Relaxed structures from a DFT study of Ru(EtCp)2 adsorbed on bare rutile TiO2(110)

They can include metastable forms and reference structures, such as a clean host or a free molecule. Learned potentials proposed many of the starting structures, and made any amorphous part.

A slab (C14H30O78RuTi36), relaxed in r2SCAN+rVV10 with the first 54 atoms held:
159
Lattice="10.9719 0 0 3.3121 10.4601 0 0 0 34" pbc="T T F"
H 0.693 0.504 5
H 3.074 2.247 5
H 5.455 3.991 5
H 7.835 5.734 5
H 10.216 7.477 5
H 12.597 9.221 5
H 6.201 1.511 5.433
O 2.484 1.582 5.391
O 4.865 3.325 5.391
H 8.581 3.255 5.433
H 10.962 4.998 5.433
O 7.245 5.068 5.391
H 2.371 6.741 5.433
O 9.626 6.812 5.391
H 4.751 8.485 5.433
O 12.007 8.555 5.391
H 7.132 10.228 5.433
O 3.415 10.299 5.391
O 6.676 0.872 6.001
O 9.057 2.615 6.001
O 11.438 4.358 6.001
O 2.846 6.102 6.001
O 5.227 7.845 6.001
O 7.608 9.588 6.001
Ti 0 0 7.27
Ti 5.486 0 7.27
O 9.032 0.152 7.27
O 4.321 1.591 7.27
Ti 2.381 1.743 7.27
Ti 7.867 1.743 7.27
O 11.413 1.895 7.27
O 6.701 3.335 7.27
Ti 4.761 3.487 7.27
Ti 10.247 3.487 7.27
O 2.821 3.639 7.27
O 9.082 5.078 7.27
Ti 1.656 5.23 7.27
Ti 7.142 5.23 7.27
O 5.202 5.382 7.27
O 11.463 6.821 7.27
Ti 4.037 6.973 7.27
Ti 9.523 6.973 7.27
O 7.583 7.125 7.27
O 2.871 8.565 7.27
Ti 6.417 8.717 7.27
Ti 11.903 8.717 7.27
O 9.963 8.869 7.27
O 5.252 10.308 7.27
O 6.676 0.872 8.538
O 9.057 2.615 8.538
O 11.438 4.358 8.538
O 2.846 6.102 8.538
O 5.227 7.845 8.538
O 7.608 9.588 8.538
O 2.391 1.724 9.307
O 4.782 3.475 9.303
O 7.161 5.219 9.305
O 9.545 6.964 9.302
O 11.934 8.713 9.311
O 3.33 10.446 9.319
Ti 1.185 0.864 10.493
Ti 3.584 2.593 10.45
O 2.431 4.18 10.543
Ti 5.963 4.356 10.466
O 4.814 5.921 10.544
Ti 8.356 6.098 10.46
O 7.196 7.668 10.546
Ti 10.742 7.851 10.458
O 9.576 9.412 10.546
Ti 13.126 9.583 10.508
O 8.64 0.697 10.559
O 4.737 1.03 10.558
O 11.023 2.439 10.552
O 7.118 2.775 10.559
O 9.5 4.521 10.556
O 11.884 6.261 10.561
O 3.29 8.003 10.576
O 5.673 9.745 10.573
Ti 6.694 0.862 10.679
Ti 9.064 2.609 10.676
Ti 11.453 4.354 10.675
Ti 2.862 6.085 10.681
Ti 5.244 7.841 10.683
Ti 7.62 9.579 10.684
O 2.404 1.747 11.838
O 4.774 3.48 11.841
O 7.156 5.225 11.843
O 9.533 6.969 11.836
O 11.905 8.707 11.846
O 0.016 0.002 11.872
O 6.681 0.864 12.528
O 9.068 2.616 12.521
O 11.454 4.347 12.523
O 2.874 6.067 12.527
O 5.261 7.814 12.525
O 7.64 9.569 12.533
Ti 2.396 1.733 13.629
Ti 4.776 3.474 13.632
Ti 7.159 5.222 13.635
Ti 9.546 6.957 13.627
Ti 11.913 8.719 13.652
Ti 3.342 10.436 13.719
O 9.06 0.101 13.911
O 11.476 1.865 13.935
O 11.443 6.832 13.928
O 2.869 8.582 13.893
O 5.262 10.336 13.917
O 4.315 1.622 13.969
Ti 7.874 1.738 13.989
O 6.69 3.364 13.964
Ti 10.27 3.48 13.989
O 2.874 3.589 13.974
O 9.068 5.104 13.964
Ti 1.677 5.22 14.005
O 5.25 5.327 13.975
Ti 4.06 6.957 13.999
O 7.63 7.069 13.972
Ti 6.444 8.699 14.007
O 10.003 8.808 13.972
Ti 8.812 10.45 14.016
O 6.709 0.853 15.078
O 9.08 2.594 15.063
O 11.456 4.345 15.069
O 2.85 6.113 15.079
O 5.243 7.835 15.066
O 7.622 9.58 15.085
H 12.386 8.11 15.794
H 10.122 0.997 16.012
C 10.756 0.222 16.429
H 11.551 9.579 16.406
H 1.755 1.277 16.702
C 12.268 8.791 16.657
C 1.14 0.405 16.879
C 13.607 9.401 16.92
H 10.639 3.417 17.346
H 9.375 4.637 17.366
H 10.741 7.515 17.505
C 3.732 8.798 17.61
C 4.842 9.693 17.584
C 11.722 7.909 17.774
H 8.343 2.476 17.905
C 9.927 3.933 17.991
H 12.382 7.059 17.956
H 5.816 9.506 18.008
H 3.729 7.818 18.06
Ru 10.818 0.206 18.602
C 8.98 2.947 18.66
H 10.491 4.51 18.727
H 11.629 8.48 18.699
H 8.306 3.486 19.338
C 9.673 1.874 19.442
H 8.083 0.315 19.621
H 11.719 2.701 19.819
C 9.09 0.632 19.851
C 11.007 1.903 19.961
C 13.365 10.363 20.613
C 0.272 0.69 20.678
H 13.221 9.392 21.063
H 1.186 0.419 21.183

A slab (C14H30O78RuTi36), relaxed in r2SCAN+rVV10 with the first 54 atoms held:
159
Lattice="10.9719 0 0 3.3121 10.4601 0 0 0 34" pbc="T T F"
H 0.693 0.504 5
H 3.074 2.247 5
H 5.455 3.991 5
H 7.835 5.734 5
H 10.216 7.477 5
H 12.597 9.221 5
H 6.201 1.511 5.433
O 2.484 1.582 5.391
O 4.865 3.325 5.391
H 8.581 3.255 5.433
H 10.962 4.998 5.433
O 7.245 5.068 5.391
H 2.371 6.741 5.433
O 9.626 6.812 5.391
H 4.751 8.485 5.433
O 12.007 8.555 5.391
H 7.132 10.228 5.433
O 3.415 10.299 5.391
O 6.676 0.872 6.001
O 9.057 2.615 6.001
O 11.438 4.358 6.001
O 2.846 6.102 6.001
O 5.227 7.845 6.001
O 7.608 9.588 6.001
Ti 0 0 7.27
Ti 5.486 0 7.27
O 9.032 0.152 7.27
O 4.321 1.591 7.27
Ti 2.381 1.743 7.27
Ti 7.867 1.743 7.27
O 11.413 1.895 7.27
O 6.701 3.335 7.27
Ti 4.761 3.487 7.27
Ti 10.247 3.487 7.27
O 2.821 3.639 7.27
O 9.082 5.078 7.27
Ti 1.656 5.23 7.27
Ti 7.142 5.23 7.27
O 5.202 5.382 7.27
O 11.463 6.821 7.27
Ti 4.037 6.973 7.27
Ti 9.523 6.973 7.27
O 7.583 7.125 7.27
O 2.871 8.565 7.27
Ti 6.417 8.717 7.27
Ti 11.903 8.717 7.27
O 9.963 8.869 7.27
O 5.252 10.308 7.27
O 6.676 0.872 8.538
O 9.057 2.615 8.538
O 11.438 4.358 8.538
O 2.846 6.102 8.538
O 5.227 7.845 8.538
O 7.608 9.588 8.538
O 2.393 1.72 9.307
O 4.785 3.473 9.302
O 7.163 5.215 9.305
O 9.547 6.96 9.302
O 11.937 8.709 9.311
O 3.332 10.442 9.318
Ti 3.605 2.564 10.448
Ti 1.213 0.823 10.493
O 2.433 4.177 10.543
Ti 5.989 4.32 10.465
O 4.815 5.918 10.544
Ti 8.381 6.063 10.46
O 7.198 7.665 10.544
Ti 10.767 7.818 10.456
O 9.578 9.409 10.544
Ti 13.148 9.553 10.509
O 8.642 0.693 10.557
O 4.739 1.025 10.556
O 11.025 2.436 10.552
O 7.12 2.771 10.558
O 9.504 4.517 10.557
O 11.886 6.257 10.562
O 3.293 7.998 10.576
O 5.676 9.742 10.573
Ti 6.709 0.837 10.676
Ti 9.088 2.58 10.676
Ti 11.473 4.325 10.678
Ti 2.879 6.063 10.682
Ti 5.263 7.809 10.681
Ti 7.641 9.551 10.681
O 2.406 1.746 11.834
O 4.776 3.476 11.841
O 7.158 5.221 11.843
O 9.535 6.965 11.836
O 11.906 8.703 11.845
O 3.33 10.456 11.871
O 6.686 0.858 12.525
O 9.072 2.609 12.52
O 11.46 4.34 12.527
O 2.878 6.06 12.529
O 5.265 7.804 12.523
O 7.647 9.56 12.53
Ti 2.398 1.73 13.624
Ti 4.779 3.469 13.632
Ti 7.161 5.216 13.634
Ti 9.549 6.952 13.626
Ti 11.914 8.714 13.65
Ti 3.347 10.427 13.722
O 9.063 0.095 13.908
O 11.481 1.859 13.933
O 11.446 6.828 13.932
O 2.868 8.574 13.897
O 5.269 10.329 13.9
O 4.318 1.617 13.965
Ti 7.878 1.731 13.984
O 6.694 3.358 13.964
Ti 10.273 3.474 13.993
O 2.878 3.584 13.976
O 9.071 5.096 13.961
Ti 1.677 5.214 14.01
O 5.253 5.321 13.977
Ti 4.061 6.949 14
O 7.634 7.062 13.972
Ti 6.447 8.691 14.002
O 10.006 8.802 13.971
Ti 8.812 10.444 14.011
O 6.712 0.846 15.072
O 9.087 2.582 15.062
O 11.456 4.338 15.078
O 2.853 6.107 15.081
O 5.247 7.829 15.063
O 7.622 9.575 15.081
H 12.357 8.117 15.845
H 10.185 0.988 15.982
C 10.801 0.197 16.397
H 11.566 9.631 16.396
H 1.848 1.181 16.61
C 12.257 8.832 16.683
C 1.2 0.34 16.819
C 13.614 9.407 16.931
H 7.255 3.177 17.349
H 7.899 1.543 17.375
H 10.682 7.647 17.576
C 3.725 8.784 17.622
C 4.869 9.633 17.551
H 9.67 3.328 17.764
C 11.674 8.022 17.835
C 7.725 2.429 17.988
H 5.843 9.42 17.962
H 12.304 7.162 18.067
H 3.694 7.817 18.097
Ru 10.915 0.25 18.566
C 9.028 2.958 18.569
H 11.592 8.641 18.729
H 7.014 2.165 18.774
H 8.818 3.821 19.214
C 9.79 1.949 19.372
H 11.831 2.855 19.487
H 8.273 0.37 19.832
C 11.165 2.049 19.759
C 9.283 0.733 19.936
C 0.531 0.909 20.55
C 10.336 0.09 20.656
H 1.494 0.701 20.989
H 13.573 9.618 21.195

A slab (C14H30O78RuTi36), relaxed in r2SCAN+rVV10 with the first 54 atoms held:
159
Lattice="10.9719 0 0 3.3121 10.4601 0 0 0 34" pbc="T T F"
H 0.693 0.504 5
H 3.074 2.247 5
H 5.455 3.991 5
H 7.835 5.734 5
H 10.216 7.477 5
H 12.597 9.221 5
H 6.201 1.511 5.433
O 2.484 1.582 5.391
O 4.865 3.325 5.391
H 8.581 3.255 5.433
H 10.962 4.998 5.433
O 7.245 5.068 5.391
H 2.371 6.741 5.433
O 9.626 6.812 5.391
H 4.751 8.485 5.433
O 12.007 8.555 5.391
H 7.132 10.228 5.433
O 3.415 10.299 5.391
O 6.676 0.872 6.001
O 9.057 2.615 6.001
O 11.438 4.358 6.001
O 2.846 6.102 6.001
O 5.227 7.845 6.001
O 7.608 9.588 6.001
Ti 0 0 7.27
Ti 5.486 0 7.27
O 9.032 0.152 7.27
O 4.321 1.591 7.27
Ti 2.381 1.743 7.27
Ti 7.867 1.743 7.27
O 11.413 1.895 7.27
O 6.701 3.335 7.27
Ti 4.761 3.487 7.27
Ti 10.247 3.487 7.27
O 2.821 3.639 7.27
O 9.082 5.078 7.27
Ti 1.656 5.23 7.27
Ti 7.142 5.23 7.27
O 5.202 5.382 7.27
O 11.463 6.821 7.27
Ti 4.037 6.973 7.27
Ti 9.523 6.973 7.27
O 7.583 7.125 7.27
O 2.871 8.565 7.27
Ti 6.417 8.717 7.27
Ti 11.903 8.717 7.27
O 9.963 8.869 7.27
O 5.252 10.308 7.27
O 6.676 0.872 8.538
O 9.057 2.615 8.538
O 11.438 4.358 8.538
O 2.846 6.102 8.538
O 5.227 7.845 8.538
O 7.608 9.588 8.538
O 2.404 1.729 9.305
O 4.784 3.472 9.303
O 7.176 5.222 9.31
O 9.545 6.957 9.318
O 11.916 8.693 9.309
O 3.335 10.445 9.302
O 8.642 0.69 10.54
Ti 1.224 0.837 10.464
O 11.025 2.432 10.542
Ti 3.611 2.586 10.464
O 2.438 4.178 10.541
Ti 5.999 4.336 10.453
O 4.816 5.924 10.541
Ti 8.382 6.08 10.502
Ti 10.737 7.801 10.501
Ti 13.117 9.551 10.451
O 4.742 1.03 10.561
O 7.124 2.772 10.562
O 9.504 4.513 10.578
O 11.885 6.257 10.576
O 7.193 7.666 10.552
O 3.291 8 10.563
O 9.576 9.412 10.551
O 5.671 9.745 10.562
Ti 6.705 0.844 10.677
Ti 9.086 2.585 10.684
Ti 11.47 4.324 10.678
Ti 2.878 6.072 10.679
Ti 5.254 7.817 10.682
Ti 7.638 9.558 10.675
O 2.396 1.738 11.843
O 4.777 3.483 11.841
O 7.14 5.22 11.842
O 11.923 8.725 11.839
O 3.325 10.456 11.838
O 9.532 6.975 11.873
O 6.701 0.859 12.528
O 9.085 2.57 12.528
O 11.482 4.313 12.521
O 2.89 6.067 12.526
O 5.247 7.825 12.53
O 7.63 9.569 12.519
Ti 2.401 1.727 13.635
Ti 4.783 3.479 13.632
Ti 7.17 5.205 13.639
Ti 11.931 8.695 13.634
Ti 3.329 10.444 13.629
Ti 9.527 6.965 13.724
O 9.07 5.072 13.868
O 11.49 6.847 13.889
O 7.618 7.062 13.947
O 2.874 8.589 13.943
O 9.091 0.1 13.974
O 4.314 1.618 13.952
Ti 7.892 1.72 14.018
O 11.468 1.839 13.977
O 6.69 3.351 13.961
Ti 10.274 3.465 13.995
O 2.873 3.578 13.978
Ti 1.689 5.21 13.99
O 5.25 5.321 13.976
Ti 4.064 6.954 14.014
Ti 6.431 8.704 14.001
O 10.027 8.821 13.953
O 5.243 10.333 13.954
Ti 8.815 10.457 13.983
O 6.696 0.841 15.079
O 9.076 2.613 15.079
O 11.443 4.37 15.064
O 2.859 6.091 15.078
O 5.248 7.836 15.083
O 7.614 9.597 15.054
H 10.551 6.39 15.854
C 9.616 6.643 16.342
H 9.632 8.893 16.513
H 11.946 8.488 16.564
H 8.835 4.596 16.836
C 9.198 7.948 16.794
H 13.258 9.657 16.825
C 8.761 5.667 16.965
H 2.565 7.932 17.083
C 12.807 8.734 17.197
H 5.007 0.129 17.473
H 6.383 9.031 17.567
C 8.07 7.781 17.653
C 7.817 6.377 17.762
H 12.64 5.965 18.229
C 7.236 8.873 18.24
H 7.028 5.934 18.352
C 7.979 10.189 18.429
Ru 9.877 6.792 18.464
C 12.355 8.912 18.644
H 11.68 9.769 18.716
H 4.02 0.475 18.892
C 11.94 6.337 18.964
H 8.853 10.05 19.069
C 11.673 7.719 19.241
H 6.821 8.528 19.191
H 13.232 9.16 19.257
H 11.051 4.456 19.787
C 11.09 5.535 19.782
C 10.653 7.753 20.249
C 10.288 6.41 20.576
H 10.237 8.648 20.688
H 9.548 6.11 21.302

A slab (C14H30O78RuTi36), relaxed in r2SCAN+rVV10 with the first 54 atoms held:
159
Lattice="10.9719 0 0 3.3121 10.4601 0 0 0 34" pbc="T T F"
H 0.693 0.504 5
H 3.074 2.247 5
H 5.455 3.991 5
H 7.835 5.734 5
H 10.216 7.477 5
H 12.597 9.221 5
H 6.201 1.511 5.433
O 2.484 1.582 5.391
O 4.865 3.325 5.391
H 8.581 3.255 5.433
H 10.962 4.998 5.433
O 7.245 5.068 5.391
H 2.371 6.741 5.433
O 9.626 6.812 5.391
H 4.751 8.485 5.433
O 12.007 8.555 5.391
H 7.132 10.228 5.433
O 3.415 10.299 5.391
O 6.676 0.872 6.001
O 9.057 2.615 6.001
O 11.438 4.358 6.001
O 2.846 6.102 6.001
O 5.227 7.845 6.001
O 7.608 9.588 6.001
Ti 0 0 7.27
Ti 5.486 0 7.27
O 9.032 0.152 7.27
O 4.321 1.591 7.27
Ti 2.381 1.743 7.27
Ti 7.867 1.743 7.27
O 11.413 1.895 7.27
O 6.701 3.335 7.27
Ti 4.761 3.487 7.27
Ti 10.247 3.487 7.27
O 2.821 3.639 7.27
O 9.082 5.078 7.27
Ti 1.656 5.23 7.27
Ti 7.142 5.23 7.27
O 5.202 5.382 7.27
O 11.463 6.821 7.27
Ti 4.037 6.973 7.27
Ti 9.523 6.973 7.27
O 7.583 7.125 7.27
O 2.871 8.565 7.27
Ti 6.417 8.717 7.27
Ti 11.903 8.717 7.27
O 9.963 8.869 7.27
O 5.252 10.308 7.27
O 6.676 0.872 8.538
O 9.057 2.615 8.538
O 11.438 4.358 8.538
O 2.846 6.102 8.538
O 5.227 7.845 8.538
O 7.608 9.588 8.538
O 2.406 1.728 9.305
O 4.789 3.473 9.307
O 7.172 5.218 9.314
O 9.539 6.953 9.315
O 11.921 8.697 9.306
O 3.335 10.443 9.304
O 8.643 0.686 10.538
Ti 1.235 0.83 10.463
O 11.028 2.432 10.539
Ti 3.617 2.584 10.462
O 2.439 4.178 10.539
Ti 6.006 4.323 10.476
O 4.812 5.923 10.545
Ti 8.372 6.065 10.5
Ti 10.745 7.794 10.477
O 9.575 9.41 10.546
Ti 13.126 9.547 10.458
O 4.744 1.029 10.564
O 7.124 2.77 10.567
O 9.504 4.512 10.581
O 11.883 6.255 10.565
O 7.195 7.666 10.555
O 3.29 8 10.561
O 5.672 9.745 10.562
Ti 6.708 0.834 10.68
Ti 9.094 2.576 10.677
Ti 11.473 4.32 10.678
Ti 2.881 6.068 10.677
Ti 5.259 7.809 10.678
Ti 7.643 9.555 10.684
O 2.397 1.737 11.842
O 4.772 3.481 11.846
O 11.918 8.711 11.843
O 3.325 10.452 11.84
O 7.139 5.225 11.854
O 9.543 6.984 11.86
O 6.706 0.842 12.529
O 9.095 2.556 12.518
O 11.493 4.316 12.52
O 2.871 6.075 12.526
O 5.243 7.825 12.523
O 7.633 9.572 12.527
Ti 2.41 1.724 13.634
Ti 4.786 3.477 13.642
Ti 11.919 8.697 13.636
Ti 3.333 10.44 13.632
Ti 7.176 5.211 13.67
Ti 9.536 6.949 13.679
O 9.095 5.071 13.818
O 6.698 3.346 13.938
O 7.628 7.069 13.929
O 9.088 0.09 13.979
O 4.316 1.613 13.955
Ti 7.892 1.716 14.002
O 11.47 1.832 13.97
Ti 10.282 3.455 13.981
O 2.874 3.576 13.982
Ti 1.685 5.21 14.005
O 5.251 5.32 13.972
O 11.464 6.843 13.956
Ti 4.056 6.96 13.994
O 2.864 8.586 13.952
Ti 6.439 8.701 14.004
O 10.02 8.815 13.979
O 5.245 10.329 13.951
Ti 8.822 10.445 14.01
O 6.698 0.86 15.08
O 9.079 2.609 15.063
O 11.442 4.351 15.066
O 2.869 6.087 15.074
O 5.239 7.838 15.066
O 7.618 9.584 15.071
H 10.16 5.977 16.235
H 8.127 4.231 16.329
H 5.843 3.453 16.351
C 9.143 6.223 16.52
C 8.051 5.282 16.576
H 4.858 5.779 16.574
C 8.662 7.476 17.02
C 6.9 5.955 17.118
H 9.222 8.396 17.09
C 5.487 3.856 17.305
C 5.535 5.378 17.333
C 7.294 7.305 17.383
H 4.469 3.498 17.465
H 6.645 8.079 17.764
H 6.129 3.421 18.074
H 5.148 5.742 18.29
Ru 8.534 5.96 18.583
H 10.812 4.316 19.355
H 8.35 3.321 19.803
C 9.979 4.854 19.78
C 8.674 4.329 20.017
H 10.813 6.904 20.133
C 9.977 6.223 20.187
H 5.713 7.061 20.157
H 5.923 4.522 20.34
C 7.854 5.362 20.575
C 8.672 6.535 20.677
C 6.433 5.21 21.021
C 5.667 6.524 21.106
H 8.355 7.495 21.054
H 4.62 6.349 21.353
H 6.083 7.175 21.877
H 6.424 4.722 22.003
